Relaxed crystal structures

ReAlSi (P4/nmm), relaxed in r2SCAN:
{"group": "P4/nmm", "origin": 2, "cell": {"a": 3.174, "c": 8.043}, "sites": [["Re", "2c", 0.25, 0.25, 0.2314], ["Al", "2c", 0.25, 0.25, 0.5896], ["Si", "2c", 0.25, 0.25, 0.9152]]}

ReAlSi (I4mm), relaxed in r2SCAN:
{"group": "I4mm", "cell": {"a": 3.174, "c": 8.023}, "sites": [["Re", "2a", 0, 0, 0], ["Al", "2a", 0, 0, 0.326], ["Si", "2a", 0, 0, 0.6517]]}

MoReAl2Si2 (P4mm), relaxed in r2SCAN:
{"group": "P4mm", "cell": {"a": 3.18, "c": 8.232}, "sites": [["Re", "1a", 0, 0, 0.229], ["Al", "1a", 0, 0, 0.5837], ["Si", "1a", 0, 0, 0.9165], ["Mo", "1b", 0.5, 0.5, 0.7665], ["Al", "1b", 0.5, 0.5, 0.4057], ["Si", "1b", 0.5, 0.5, 0.0843]]}

ZrNbAl6 (P4/mmm), relaxed in r2SCAN:
{"group": "P4/mmm", "cell": {"a": 3.883, "c": 8.804}, "sites": [["Zr", "1a", 0, 0, 0], ["Nb", "1d", 0.5, 0.5, 0.5], ["Al", "1b", 0, 0, 0.5], ["Al", "1c", 0.5, 0.5, 0], ["Al", "4i", 0, 0.5, 0.2562]]}

HfTaAl6 (I4mm), relaxed in r2SCAN:
{"group": "I4mm", "cell": {"a": 3.93, "c": 16.817}, "sites": [["Hf", "2a", 0, 0, 0.12], ["Ta", "2a", 0, 0, 0.8785], ["Al", "2a", 0, 0, 0.3724], ["Al", "2a", 0, 0, 0.6208], ["Al", "4b", 0, 0.5, 0.9965], ["Al", "4b", 0, 0.5, 0.2504]]}

Hf2Al5Si (P-4m2), relaxed in r2SCAN:
{"group": "P-4m2", "cell": {"a": 3.889, "c": 8.727}, "sites": [["Si", "1a", 0, 0, 0], ["Al", "1b", 0.5, 0.5, 0], ["Al", "1c", 0.5, 0.5, 0.5], ["Al", "1d", 0, 0, 0.5], ["Hf", "2g", 0, 0.5, 0.2433], ["Al", "2g", 0, 0.5, 0.7391]]}

Zr2Al5Si (P-4m2), relaxed in r2SCAN:
{"group": "P-4m2", "cell": {"a": 3.911, "c": 8.85}, "sites": [["Si", "1a", 0, 0, 0], ["Al", "1b", 0.5, 0.5, 0], ["Al", "1c", 0.5, 0.5, 0.5], ["Al", "1d", 0, 0, 0.5], ["Zr", "2g", 0, 0.5, 0.2434], ["Al", "2g", 0, 0.5, 0.7375]]}

Zr2Al5Si (P4/mmm), relaxed in r2SCAN:
{"group": "P4/mmm", "cell": {"a": 3.888, "c": 9.016}, "sites": [["Zr", "1a", 0, 0, 0], ["Zr", "1d", 0.5, 0.5, 0.5], ["Al", "1b", 0, 0, 0.5], ["Si", "1c", 0.5, 0.5, 0], ["Al", "4i", 0, 0.5, 0.2537]]}

Hf3Al7Si2 (I-4m2), relaxed in r2SCAN:
{"group": "I-4m2", "cell": {"a": 3.883, "c": 25.974}, "sites": [["Hf", "2a", 0, 0, 0], ["Hf", "4e", 0, 0, 0.3362], ["Al", "2b", 0, 0, 0.5], ["Al", "4e", 0, 0, 0.1704], ["Al", "2c", 0, 0.5, 0.25], ["Al", "2d", 0, 0.5, 0.75], ["Si", "4f", 0, 0.5, 0.0828], ["Al", "4f", 0, 0.5, 0.9171]]}

HfTiAl5Si (Pmm2), relaxed in r2SCAN:
{"group": "Pmm2", "cell": {"a": 3.848, "b": 3.833, "c": 8.583}, "sites": [["Si", "1a", 0, 0, 0], ["Al", "1d", 0.5, 0.5, 0.0012], ["Al", "1d", 0.5, 0.5, 0.5134], ["Al", "1a", 0, 0, 0.5132], ["Hf", "1b", 0, 0.5, 0.2497], ["Ti", "1c", 0.5, 0, 0.7632], ["Al", "1b", 0, 0.5, 0.7536], ["Al", "1c", 0.5, 0, 0.2695]]}

HfZrAl5Si (Pmm2), relaxed in r2SCAN:
{"group": "Pmm2", "cell": {"a": 3.898, "b": 3.902, "c": 8.789}, "sites": [["Si", "1a", 0, 0, 0], ["Al", "1d", 0.5, 0.5, -0.0015], ["Al", "1d", 0.5, 0.5, 0.4949], ["Al", "1a", 0, 0, 0.4946], ["Hf", "1b", 0, 0.5, 0.2405], ["Zr", "1c", 0.5, 0, 0.7538], ["Al", "1b", 0, 0.5, 0.7334], ["Al", "1c", 0.5, 0, 0.257]]}

HfZrAl5Si (Imm2), relaxed in r2SCAN:
{"group": "Imm2", "cell": {"a": 3.949, "b": 3.944, "c": 17.108}, "sites": [["Zr", "2a", 0, 0, 0.123], ["Hf", "2a", 0, 0, 0.8728], ["Al", "2a", 0, 0, 0.377], ["Al", "2a", 0, 0, 0.6168], ["Al", "2b", 0, 0.5, -0.0031], ["Al", "2b", 0, 0.5, 0.4966], ["Si", "2b", 0, 0.5, 0.2496], ["Al", "2b", 0, 0.5, 0.7487]]}

HfZrAl5Si (Pmma), relaxed in r2SCAN:
{"group": "Pmma", "cell": {"a": 3.908, "b": 3.921, "c": 17.683}, "sites": [["Hf", "2f", 0.25, 0.5, 0.0717], ["Si", "2e", 0.25, 0, 0.9504], ["Al", "2e", 0.25, 0, 0.1967], ["Al", "2f", 0.25, 0.5, 0.804], ["Zr", "2e", 0.25, 0, 0.6754], ["Al", "2f", 0.25, 0.5, 0.314], ["Al", "2e", 0.25, 0, 0.441], ["Al", "2f", 0.25, 0.5, 0.5562]]}

Zr2Al5Si (P21/m), relaxed in r2SCAN:
{"group": "P2_1/m", "cell": {"a": 5.279, "b": 5.501, "c": 9.392, "beta": 92.62}, "sites": [["Zr", "2e", 0.1337, 0.25, 0.3692], ["Zr", "2e", 0.6171, 0.25, 0.8807], ["Al", "2e", 0.872, 0.25, 0.6233], ["Al", "4f", 0.1181, 0.4998, 0.874], ["Al", "4f", 0.369, 0.4999, 0.6241], ["Si", "2e", 0.3829, 0.25, 0.1279]]}

Zr2Al5Si (C2/m), relaxed in r2SCAN:
{"group": "C2/m", "cell": {"a": 9.829, "b": 3.88, "c": 7.784, "beta": 113.35}, "sites": [["Si", "2a", 0, 0, 0], ["Al", "2c", 0, 0, 0.5], ["Zr", "4i", 0.5024, 0, 0.2398], ["Al", "4i", 0.2536, 0, 0.3756], ["Al", "4i", 0.2451, 0, 0.8737]]}
